Relaxed point defects in Cu23Ag17 (P1)

Each is one defect in a periodic cell, named by the atoms that it adds and removes. Nearby atoms may have rearranged, and its site needn't be the most stable one. Unless it was free, the lattice is the bulk crystal's, which may come from another functional.

One interstitial H atom (Ag34Cu46H), relaxed in r2SCAN with the lattice free:
81
Lattice="5.5323 9.1324 0.4245 5.5787 -9.1362 -0.4248 0.0273 -8.369 -11.4876" pbc="T T T"
Cu 5.583 -8.471 -11.479
Ag 8.349 -8.46 -11.463
Ag 2.796 -8.449 -11.473
Ag 4.202 -10.897 -11.385
Ag 6.961 -10.931 -11.423
Ag 6.948 -1.799 -11.005
Ag 4.183 -1.739 -10.967
Cu 5.56 0.658 -11.05
H 4.171 -4.691 -10.796
Ag 5.561 -15.599 -9.926
Cu 4.211 -13.194 -9.644
Ag 6.904 -13.152 -9.543
Ag 5.56 -6.51 -9.49
Ag 2.781 -6.419 -9.503
Ag 8.354 -6.392 -9.517
Ag 6.954 -8.981 -9.159
Cu 4.201 -8.932 -9.219
Cu 4.2 -4.045 -9.167
Ag 6.907 -4.024 -9.123
Cu 2.92 -11.111 -9.015
Cu 5.44 -11.085 -9.049
Cu 4.183 0.198 -8.789
Ag 6.925 0.167 -8.744
Cu 2.896 -1.98 -8.595
Cu 5.441 -1.949 -8.633
Cu 5.575 -13.809 -7.3
Ag 4.191 -7.155 -7.177
Ag 9.747 -7.163 -7.182
Cu 6.899 -11.635 -7.119
Ag 1.38 -7.082 -7.121
Ag 6.944 -7.088 -7.118
Cu 4.278 -11.669 -6.989
Cu 2.886 -9.582 -7.001
Cu 5.484 -9.517 -6.997
Ag 2.843 -4.72 -6.96
Ag 8.408 -4.724 -6.956
Cu 5.551 -4.68 -6.891
Cu 6.883 -2.51 -6.69
Cu 4.264 -2.542 -6.58
Cu 2.874 -0.451 -6.574
Cu 5.472 -0.386 -6.575
Ag 2.814 -7.869 -4.889
Ag 8.369 -7.871 -4.89
Ag 6.923 -10.211 -4.832
Ag 5.582 -7.825 -4.823
Cu 1.285 -5.487 -4.823
Cu 4.291 -5.509 -4.821
Cu 6.825 -5.49 -4.827
Cu 9.853 -5.515 -4.814
Cu 5.564 -3.348 -4.576
Ag 2.767 -3.361 -4.541
Ag 8.315 -3.374 -4.533
Cu 4.201 -1.142 -4.407
Ag 6.906 -1.079 -4.404
Cu 9.75 -1.15 -4.397
Ag 5.561 1.307 -4.404
Cu 5.547 5.785 -4.157
Ag 2.744 -6.224 -2.721
Cu 5.587 -6.208 -2.688
Ag 8.283 -6.23 -2.723
Cu 6.899 -3.971 -2.345
Ag 4.228 -3.941 -2.335
Cu 5.587 2.916 -2.272
Cu 2.715 -1.754 -2.219
Cu 8.266 -1.768 -2.209
Cu 5.636 -1.746 -2.183
Ag 4.208 0.449 -2.214
Ag 9.759 0.439 -2.207
Cu 1.347 0.484 -2.159
Cu 6.905 0.482 -2.157
Ag 4.213 5.188 -1.919
Cu 6.894 5.168 -1.933
Cu 5.618 7.384 -1.754
Cu 6.832 -7.018 -0.693
Cu 4.237 -6.927 -0.672
Cu 5.579 -4.902 -0.331
Cu 6.863 2.116 -0.264
Cu 4.236 2.196 -0.26
Cu 2.641 4.237 0.087
Cu 5.651 4.247 0.053
Cu 8.298 4.216 0.121

One interstitial C atom (Ag34CCu46), relaxed in r2SCAN with the lattice free:
81
Lattice="5.5547 9.1045 0.4811 5.5938 -9.1038 -0.4771 0.0196 -8.4059 -11.5868" pbc="T T T"
Ag 6.964 -10.972 -11.515
Ag 4.2 -10.912 -11.458
Ag 4.182 -1.833 -10.997
Ag 6.966 -1.847 -11.041
Ag 5.572 -15.592 -10.116
Cu 4.198 -13.234 -9.764
Ag 6.9 -13.193 -9.683
Ag 8.367 -6.45 -9.651
Ag 5.553 -6.519 -9.634
Ag 2.8 -6.416 -9.648
Cu 9.815 -8.844 -9.488
Cu 4.195 -8.976 -9.314
Ag 6.919 -9.008 -9.304
Cu 4.215 -4.146 -9.328
Ag 6.941 -4.103 -9.204
Cu 5.432 -11.144 -9.111
Ag 6.98 0.139 -8.817
Cu 5.515 -2.058 -8.662
Cu 2.831 -2.109 -8.611
Cu 8.454 -2.049 -8.615
C 4.161 -1.075 -7.652
Cu 5.55 -13.811 -7.449
Ag 4.191 -7.154 -7.304
Ag 9.77 -7.177 -7.288
Ag 1.38 -7.053 -7.246
Ag 6.95 -7.112 -7.245
Cu 6.817 -11.688 -7.141
Cu 2.871 -9.568 -7.088
Cu 5.485 -9.528 -7.082
Cu 4.237 -11.671 -7.039
Ag 8.425 -4.765 -7.009
Ag 2.862 -4.694 -7.043
Cu 5.583 -4.711 -6.975
Cu 6.967 -2.584 -6.664
Cu 5.622 -0.395 -6.558
Cu 4.353 -2.607 -6.467
Cu 2.709 -0.492 -6.528
Ag 8.373 -7.853 -4.964
Ag 2.804 -7.835 -5
Ag 6.896 -10.205 -4.855
Ag 5.575 -7.808 -4.939
Cu 1.273 -5.482 -4.941
Cu 4.299 -5.485 -4.929
Cu 6.847 -5.51 -4.926
Cu 9.879 -5.533 -4.889
Ag 2.746 -3.388 -4.545
Cu 5.613 -3.401 -4.52
Ag 8.344 -3.426 -4.513
Cu 9.756 -1.17 -4.414
Ag 6.945 -1.107 -4.386
Ag 5.577 1.288 -4.442
Cu 4.217 -1.187 -4.317
Cu 5.534 5.72 -4.087
Ag 2.745 -6.169 -2.812
Cu 5.593 -6.156 -2.776
Ag 8.298 -6.178 -2.792
Cu 6.924 -8.589 -2.663
Ag 4.225 -3.889 -2.332
Cu 6.913 -3.95 -2.309
Ag 9.772 0.46 -2.267
Cu 5.61 2.94 -2.296
Cu 8.3 -1.764 -2.203
Cu 2.695 -1.727 -2.205
Cu 5.668 -1.717 -2.152
Ag 4.217 0.48 -2.23
Cu 6.917 0.517 -2.198
Cu 6.908 5.173 -1.856
Ag 4.229 5.164 -1.838
Cu 5.609 7.378 -1.669
Cu 4.246 -6.922 -0.762
Cu 6.865 -6.946 -0.769
Cu 5.558 -4.889 -0.357
Cu 6.861 2.148 -0.294
Cu 4.244 2.251 -0.28
Ag 2.777 -0.054 -0.013
Cu 5.562 -0.084 -0.018
Ag 8.315 -0.083 -0.049
Cu 5.617 4.237 0.132
Cu 8.335 4.198 0.134
Cu 2.726 4.212 0.155
Cu 5.557 9.028 0.422

One interstitial B atom (Ag34BCu46), relaxed in r2SCAN with the lattice free:
81
Lattice="5.5539 9.1254 0.4212 5.5766 -9.1149 -0.415 0.01 -8.3466 -11.5277" pbc="T T T"
Ag 6.942 -10.901 -11.437
Ag 4.183 -10.836 -11.395
Ag 6.955 -1.759 -11.021
Ag 4.17 -1.749 -10.973
Ag 5.542 -15.496 -9.968
Cu 4.175 -13.149 -9.646
Ag 6.885 -13.095 -9.582
Cu 9.818 -8.784 -9.595
Ag 5.533 -6.428 -9.564
Ag 8.343 -6.371 -9.59
Ag 2.787 -6.318 -9.587
Cu 4.184 -8.895 -9.265
Cu 4.211 -4.028 -9.279
Ag 1.412 -8.867 -9.245
Ag 6.919 -8.936 -9.249
Ag 6.927 -4.011 -9.144
Cu 2.872 -11.065 -9.041
Cu 5.405 -11.052 -9.044
Cu 2.863 -1.991 -8.562
Cu 5.505 -1.926 -8.628
B 4.162 -0.785 -7.56
Cu 5.528 -13.847 -7.36
Ag 9.724 -7.388 -7.295
Ag 4.158 -7.128 -7.246
Ag 6.903 -7.094 -7.181
Ag 1.361 -7.001 -7.176
Cu 6.764 -11.703 -7.077
Cu 2.875 -9.566 -7.022
Cu 5.443 -9.526 -7.014
Ag 8.442 -4.838 -6.987
Ag 2.865 -4.648 -7.016
Cu 8.113 -9.626 -6.88
Cu 5.559 -4.677 -6.928
Cu 6.988 -2.605 -6.66
Cu 9.753 -2.579 -6.582
Cu 4.341 -2.515 -6.494
Cu 5.812 -0.401 -6.507
Ag 2.78 -7.843 -4.944
Ag 5.545 -7.806 -4.882
Ag 8.338 -7.848 -4.906
Cu 1.288 -5.475 -4.886
Cu 4.266 -5.481 -4.875
Cu 6.809 -5.506 -4.882
Ag 6.82 -10.222 -4.732
Ag 8.334 -3.45 -4.507
Cu 5.589 -3.375 -4.536
Ag 2.746 -3.343 -4.544
Ag 5.568 1.297 -4.45
Cu 9.72 -1.175 -4.421
Cu 4.296 3.563 -4.441
Cu 4.218 -1.144 -4.348
Ag 6.967 -1.121 -4.322
Cu 5.518 5.726 -4.152
Ag 2.741 -6.179 -2.748
Cu 5.575 -6.162 -2.719
Ag 8.278 -6.165 -2.744
Cu 6.916 -8.57 -2.61
Ag 4.213 -3.886 -2.324
Cu 6.891 -3.936 -2.296
Ag 9.752 0.469 -2.278
Cu 5.607 2.954 -2.309
Cu 8.301 -1.775 -2.171
Cu 2.698 -1.712 -2.194
Ag 4.202 0.501 -2.238
Cu 6.883 0.551 -2.207
Cu 5.643 -1.7 -2.129
Ag 4.236 5.178 -1.878
Cu 6.91 5.199 -1.904
Cu 5.596 7.395 -1.684
Cu 4.24 -6.928 -0.695
Cu 6.852 -6.931 -0.704
Cu 5.538 -4.872 -0.321
Cu 6.845 2.179 -0.292
Cu 4.241 2.277 -0.284
Ag 8.265 -0.053 -0.088
Cu 0.037 -0.046 -0.107
Cu 5.542 -0.056 -0.011
Ag 2.78 -0.031 -0.012
Cu 2.73 4.24 0.127
Cu 8.332 4.23 0.12
Cu 5.617 4.269 0.111

One interstitial O atom (Ag34Cu46O), relaxed in r2SCAN with the lattice free:
81
Lattice="5.5529 9.1516 0.4282 5.5886 -9.1486 -0.4306 0.0245 -8.3884 -11.5147" pbc="T T T"
Cu 3.161 -13.295 -11.601
Ag 6.986 -10.945 -11.491
Ag 2.781 -8.492 -11.506
Ag 4.242 -10.861 -11.442
Cu 5.263 -4.134 -11.221
Cu 5.574 0.653 -11.09
Ag 6.955 -1.784 -11.028
Ag 4.17 -1.697 -11.025
Ag 5.586 -15.613 -9.952
Ag 8.381 -6.356 -9.571
Cu 4.326 -13.191 -9.486
Ag 6.965 -13.157 -9.538
Ag 2.792 -6.408 -9.532
Ag 5.53 -6.417 -9.521
Cu 4.213 -8.929 -9.26
Cu 9.768 -8.9 -9.274
Ag 6.954 -8.885 -9.228
Cu 2.965 -11.132 -9.079
Cu 5.527 -11.036 -9.109
Cu 4.138 -4.029 -9.068
Ag 6.899 -3.986 -9.105
Ag 6.945 0.144 -8.765
Cu 2.853 -1.896 -8.656
Cu 5.392 -1.923 -8.695
Cu 5.598 -13.865 -7.3
Ag 4.197 -7.188 -7.207
Ag 9.753 -7.151 -7.217
Ag 1.37 -7.134 -7.158
Ag 6.944 -7.064 -7.157
Cu 4.328 -11.707 -7.066
Cu 6.935 -11.67 -7.15
Cu 2.929 -9.619 -7.051
Cu 5.531 -9.535 -7.044
Ag 8.407 -4.719 -6.962
Ag 2.816 -4.79 -6.912
Cu 5.541 -4.688 -6.89
Cu 6.87 -2.476 -6.761
Cu 4.216 -2.555 -6.646
Cu 2.84 -0.428 -6.62
Cu 5.421 -0.387 -6.631
Ag 2.81 -7.901 -4.93
Ag 5.599 -7.852 -4.86
Ag 8.37 -7.887 -4.928
Cu 4.327 -5.537 -4.821
Cu 6.849 -5.495 -4.844
Cu 9.848 -5.524 -4.846
Ag 2.802 -3.385 -4.559
Ag 8.334 -3.357 -4.575
Cu 11.133 -3.36 -4.62
Cu 5.572 -3.35 -4.632
Cu 4.194 -1.146 -4.462
Ag 6.906 -1.079 -4.475
Cu 9.787 -1.147 -4.462
Ag 5.553 1.292 -4.451
Ag 1.353 -1.103 -4.43
Cu 6.81 3.634 -4.372
Ag 2.797 -6.293 -2.759
Cu 5.631 -6.235 -2.705
Ag 8.299 -6.241 -2.744
Cu 6.932 -3.987 -2.355
Ag 4.269 -3.975 -2.343
Cu 8.269 -1.757 -2.268
Ag 9.786 0.417 -2.253
Cu 5.494 2.853 -2.337
Cu 2.72 -1.778 -2.241
Cu 5.653 -1.769 -2.245
Ag 4.199 0.411 -2.247
Cu 1.344 0.472 -2.176
Cu 6.901 0.466 -2.212
Cu 6.843 5.208 -2.104
Ag 4.191 5.193 -1.919
Cu 5.622 7.399 -1.786
Cu 4.352 -6.999 -0.709
Cu 6.904 -7.026 -0.692
O 6.982 4.025 -0.54
Cu 5.648 -4.917 -0.302
Cu 4.157 2.146 -0.271
Cu 6.754 2.071 -0.306
Cu 5.557 -0.083 -0.007
Ag 8.326 -0.038 -0.017
Cu 2.727 4.221 0.154

One interstitial He atom (Ag34Cu46He), relaxed in r2SCAN with the lattice free:
81
Lattice="5.5144 9.1818 0.3832 5.5617 -9.1868 -0.3764 0.0208 -8.356 -11.5096" pbc="T T T"
Ag 6.978 -10.936 -11.473
Ag 2.791 -8.462 -11.496
Ag 8.369 -8.438 -11.505
Ag 4.222 -10.837 -11.443
Ag 6.934 -1.791 -11.071
Ag 4.182 -1.726 -10.996
Cu 4.118 -13.128 -10.204
Ag 5.578 -15.934 -10.022
Ag 6.924 -13.22 -9.586
Ag 8.33 -6.412 -9.554
Ag 5.521 -6.492 -9.516
Ag 2.777 -6.41 -9.525
Cu 4.214 -8.978 -9.228
Ag 6.944 -9.001 -9.205
Cu 4.201 -4.084 -9.229
Cu 5.452 -11.156 -9.073
Ag 6.914 -4.041 -9.146
Cu 2.99 -11.216 -8.983
Ag 6.973 0.102 -8.773
Cu 4.174 0.158 -8.849
Cu 5.426 -1.983 -8.67
Cu 2.891 -1.99 -8.643
He 10.316 -4.923 -8.167
Ag 4.174 -7.165 -7.19
Ag 9.695 -7.249 -7.197
Cu 6.916 -11.611 -7.115
Ag 1.362 -7.063 -7.14
Ag 6.919 -7.083 -7.148
Cu 2.919 -9.612 -6.987
Cu 5.509 -9.511 -7.016
Ag 2.851 -4.7 -6.977
Cu 4.333 -11.675 -6.919
Cu 5.535 -4.657 -6.868
Ag 8.309 -4.71 -6.863
Cu 6.878 -2.465 -6.721
Cu 4.257 -2.498 -6.596
Cu 2.856 -0.418 -6.628
Cu 5.481 -0.355 -6.622
Cu 0.213 -4.571 -6.503
Ag 2.813 -7.874 -4.89
Ag 8.345 -7.826 -4.877
Cu 4.228 -10.238 -4.793
Ag 6.935 -10.184 -4.82
Ag 5.572 -7.8 -4.828
Cu 4.27 -5.494 -4.794
Cu 6.812 -5.449 -4.75
Cu 1.349 -5.499 -4.651
Cu 5.544 -3.303 -4.577
Ag 2.772 -3.317 -4.546
Ag 8.328 -3.291 -4.532
Cu 0.025 -3.248 -4.464
Cu 4.186 -1.081 -4.451
Ag 6.877 -1.02 -4.439
Ag 5.545 1.389 -4.435
Cu 4.266 3.711 -4.351
Ag 2.753 -6.307 -2.668
Cu 5.6 -6.242 -2.661
Ag 8.281 -6.245 -2.666
Ag 4.259 -8.68 -2.596
Cu 6.914 -3.947 -2.416
Ag 4.208 -3.986 -2.318
Cu 2.709 -1.768 -2.237
Cu 5.617 -1.757 -2.23
Cu 0.091 -1.739 -2.223
Cu 8.269 -1.72 -2.236
Cu 1.379 0.503 -2.195
Ag 4.194 0.455 -2.245
Cu 6.89 0.485 -2.18
Cu 5.545 2.936 -2.232
Cu 6.842 5.191 -1.996
Ag 4.179 5.238 -1.918
Cu 6.879 -7.083 -0.664
Cu 4.252 -6.827 -0.602
Cu 5.782 -4.916 -0.448
Cu 6.773 2.077 -0.27
Cu 4.197 2.173 -0.242
Cu 5.559 -0.124 -0.015
Cu 8.032 4.202 -0.048
Cu 2.792 4.222 0.106
Cu 5.498 4.224 0.092
Cu 5.566 8.977 0.308

One interstitial F atom (Ag34Cu46F), relaxed in r2SCAN with the lattice free:
81
Lattice="5.5272 9.1825 0.389 5.5839 -9.1919 -0.4065 0.0489 -8.382 -11.5059" pbc="T T T"
Ag 6.947 -10.944 -11.455
Cu 5.581 -8.506 -11.501
Ag 8.331 -8.485 -11.497
Ag 2.802 -8.447 -11.51
Ag 4.197 -10.898 -11.424
Ag 6.953 -1.759 -11.087
Ag 4.195 -1.603 -11.063
F 4.126 -4.17 -10.715
Ag 5.559 -15.591 -9.885
Cu 4.207 -13.185 -9.54
Ag 6.915 -13.154 -9.509
Ag 5.563 -6.494 -9.495
Ag 2.778 -6.392 -9.526
Ag 8.349 -6.375 -9.522
Ag 6.959 -8.97 -9.168
Cu 4.196 -8.9 -9.235
Cu 9.763 -8.916 -9.244
Cu 2.892 -11.076 -9.059
Cu 5.437 -11.058 -9.091
Ag 6.911 -3.987 -9.144
Ag 6.918 0.264 -8.818
Cu 4.287 -4.026 -8.702
Cu 5.466 -1.847 -8.699
Cu 2.908 -1.897 -8.642
Cu 5.55 -13.863 -7.252
Ag 9.73 -7.171 -7.19
Ag 4.178 -7.117 -7.18
Cu 6.877 -11.639 -7.148
Ag 1.359 -7.107 -7.121
Ag 6.928 -7.101 -7.109
Cu 4.252 -11.693 -7.042
Cu 2.871 -9.57 -7.026
Cu 5.453 -9.514 -7.021
Ag 8.378 -4.739 -6.939
Ag 2.734 -4.751 -6.847
Cu 5.591 -4.693 -6.756
Cu 6.885 -2.473 -6.739
Cu 4.269 -2.526 -6.64
Cu 2.872 -0.414 -6.603
Cu 5.476 -0.341 -6.626
Cu 5.57 -12.493 -5.034
Ag 6.895 -10.21 -4.86
Ag 8.355 -7.883 -4.891
Ag 2.8 -7.842 -4.886
Ag 5.559 -7.808 -4.811
Cu 9.824 -5.52 -4.785
Cu 4.276 -5.482 -4.738
Cu 6.83 -5.481 -4.737
Ag 2.772 -3.28 -4.573
Cu 5.553 -3.295 -4.593
Ag 8.318 -3.333 -4.574
Cu 4.207 -1.092 -4.479
Cu 9.727 -1.095 -4.483
Ag 6.909 -1.029 -4.453
Ag 5.546 1.358 -4.432
Cu 6.778 3.724 -4.357
Ag 2.72 -6.255 -2.665
Ag 8.279 -6.312 -2.674
Cu 5.56 -6.242 -2.635
Cu 6.834 -3.981 -2.462
Cu 1.354 -3.938 -2.486
Ag 4.186 -3.944 -2.345
Cu 8.236 -1.797 -2.251
Cu 2.681 -1.736 -2.258
Ag 4.193 0.426 -2.261
Ag 9.719 0.425 -2.253
Cu 5.567 2.906 -2.28
Cu 5.622 -1.754 -2.238
Cu 1.303 0.482 -2.183
Cu 6.893 0.474 -2.196
Ag 4.191 5.197 -1.965
Cu 5.581 7.42 -1.852
Cu 6.76 -7.124 -0.664
Cu 4.207 -7.043 -0.642
Cu 7.844 -4.949 -0.479
Cu 5.434 -4.95 -0.274
Cu 6.854 2.046 -0.26
Cu 4.286 2.115 -0.283
Cu 5.927 4.238 -0.132
Cu 8.371 4.22 0.15
Cu 5.506 9.072 0.385

One interstitial N atom (Ag34Cu46N), relaxed in r2SCAN with the lattice free:
81
Lattice="5.5574 9.0847 0.5123 5.5982 -9.0851 -0.5063 0.0185 -8.4244 -11.6365" pbc="T T T"
Ag 6.969 -10.987 -11.559
Ag 4.2 -10.934 -11.498
Ag 6.964 -1.881 -11.051
Ag 4.182 -1.866 -11.006
Ag 5.578 -15.601 -10.209
Cu 4.2 -13.25 -9.833
Ag 6.907 -13.209 -9.745
Ag 5.556 -6.549 -9.695
Ag 8.372 -6.475 -9.709
Ag 2.802 -6.446 -9.704
Cu 9.828 -8.856 -9.539
Cu 4.197 -8.998 -9.361
Ag 6.918 -9.03 -9.353
Cu 4.216 -4.182 -9.356
Ag 6.943 -4.135 -9.237
Cu 5.435 -11.17 -9.144
Ag 6.985 0.094 -8.834
Cu 5.523 -2.108 -8.667
Cu 2.816 -2.153 -8.623
Cu 8.462 -2.09 -8.617
N 4.15 -1.107 -7.667
Cu 5.551 -13.789 -7.515
Ag 4.195 -7.153 -7.355
Ag 9.779 -7.162 -7.337
Ag 1.38 -7.056 -7.3
Ag 6.958 -7.115 -7.299
Cu 6.818 -11.683 -7.171
Cu 4.241 -11.66 -7.061
Cu 2.869 -9.564 -7.129
Cu 5.493 -9.525 -7.124
Ag 2.863 -4.693 -7.069
Cu 8.29 -9.592 -7.045
Ag 8.429 -4.76 -7.037
Cu 5.584 -4.714 -7.014
Cu 6.97 -2.595 -6.664
Cu 5.634 -0.413 -6.569
Cu 4.368 -2.623 -6.452
Ag 2.806 -7.824 -5.044
Ag 5.577 -7.802 -4.984
Ag 8.381 -7.846 -5.011
Cu 1.271 -5.484 -4.987
Cu 4.306 -5.481 -4.971
Cu 6.851 -5.512 -4.972
Ag 6.904 -10.196 -4.888
Cu 9.887 -5.53 -4.931
Ag 2.745 -3.4 -4.549
Cu 5.619 -3.413 -4.515
Ag 8.348 -3.437 -4.514
Ag 5.577 1.272 -4.46
Cu 9.761 -1.179 -4.413
Ag 6.944 -1.117 -4.39
Cu 4.219 -1.2 -4.31
Cu 5.538 5.691 -4.052
Ag 2.746 -6.156 -2.854
Ag 8.307 -6.162 -2.835
Cu 5.599 -6.14 -2.82
Cu 6.927 -8.569 -2.701
Ag 4.227 -3.886 -2.333
Cu 6.918 -3.945 -2.305
Ag 9.777 0.455 -2.277
Cu 5.61 2.938 -2.311
Cu 8.301 -1.762 -2.206
Cu 2.695 -1.73 -2.201
Ag 4.218 0.477 -2.241
Cu 6.921 0.514 -2.206
Cu 5.671 -1.719 -2.146
Ag 4.232 5.154 -1.808
Cu 6.912 5.158 -1.82
Cu 5.617 7.363 -1.637
Cu 4.252 -6.912 -0.808
Cu 6.877 -6.926 -0.81
Cu 5.562 -4.886 -0.367
Cu 6.86 2.147 -0.306
Cu 4.247 2.244 -0.291
Ag 8.319 -0.085 -0.051
Ag 2.781 -0.057 -0.019
Cu 5.565 -0.088 -0.028
Cu 8.336 4.177 0.149
Cu 2.732 4.2 0.172
Cu 5.614 4.223 0.156
Cu 5.56 9.004 0.449

One interstitial S atom (Ag34Cu46S), relaxed in r2SCAN with the lattice free:
81
Lattice="5.5903 9.1545 0.4488 5.6486 -9.1647 -0.4617 0.0451 -8.4274 -11.5536" pbc="T T T"
Ag 6.994 -10.986 -11.523
Ag 4.225 -10.919 -11.521
Cu 5.675 -8.586 -11.537
Ag 8.447 -8.599 -11.511
Ag 7.033 -1.809 -11.129
Cu 5.578 0.552 -11.103
Ag 4.237 -1.759 -11.044
S 4.16 -4.456 -10.749
Ag 5.595 -15.566 -9.962
Cu 4.219 -13.181 -9.611
Ag 6.926 -13.128 -9.574
Ag 2.78 -6.429 -9.559
Ag 5.672 -6.578 -9.504
Ag 8.449 -6.439 -9.524
Ag 1.404 -8.879 -9.274
Cu 4.22 -8.889 -9.289
Cu 9.881 -8.947 -9.264
Cu 2.896 -11.048 -9.154
Cu 5.427 -11.047 -9.178
Ag 7.043 -9.037 -9.182
Ag 7.035 -4.025 -9.158
Cu 5.595 -1.849 -8.704
Cu 4.416 -4.001 -8.641
Cu 2.965 -1.952 -8.604
Cu 5.587 -13.839 -7.332
Cu 6.892 -11.598 -7.245
Ag 9.847 -7.197 -7.204
Ag 1.376 -7.08 -7.162
Ag 4.224 -7.075 -7.2
Cu 4.25 -11.675 -7.123
Cu 2.885 -9.536 -7.097
Cu 5.443 -9.495 -7.083
Ag 7.01 -7.148 -7.123
Ag 8.476 -4.786 -6.938
Ag 2.738 -4.717 -6.886
Cu 7.001 -2.501 -6.752
Cu 5.712 -4.724 -6.736
Cu 4.39 -2.547 -6.636
Cu 2.951 -0.474 -6.576
Cu 5.572 -0.364 -6.624
Ag 6.927 -10.191 -4.953
Ag 8.456 -7.913 -4.913
Ag 2.827 -7.82 -4.923
Ag 5.606 -7.794 -4.834
Cu 4.322 -5.462 -4.778
Cu 9.94 -5.545 -4.789
Cu 6.921 -5.504 -4.726
Cu 11.196 -3.32 -4.671
Ag 8.42 -3.361 -4.576
Cu 5.64 -3.306 -4.612
Ag 2.797 -3.249 -4.632
Cu 4.296 -1.119 -4.47
Cu 9.816 -1.106 -4.483
Ag 7.015 -1.047 -4.463
Ag 5.621 1.322 -4.426
Cu 6.85 3.711 -4.344
Ag 8.349 -6.37 -2.683
Ag 2.768 -6.215 -2.711
Cu 5.59 -6.212 -2.657
Cu 6.934 -8.729 -2.641
Cu 1.374 -3.913 -2.567
Cu 6.88 -3.996 -2.515
Ag 4.218 -3.895 -2.4
Cu 5.727 -1.769 -2.261
Cu 8.339 -1.829 -2.253
Cu 2.679 -1.717 -2.308
Ag 4.275 0.383 -2.252
Cu 5.696 2.849 -2.287
Cu 6.989 0.443 -2.176
Ag 9.808 0.408 -2.231
Ag 4.247 5.123 -1.936
Cu 5.608 7.375 -1.824
Cu 6.729 -7.161 -0.714
Cu 4.209 -7.052 -0.67
Cu 7.804 -4.966 -0.534
Cu 5.426 -4.942 -0.312
Cu 4.446 2.037 -0.29
Cu 7.029 1.998 -0.241
Cu 6.083 4.201 -0.15
Ag 2.777 -0.045 -0.026
Cu 8.492 4.216 0.169
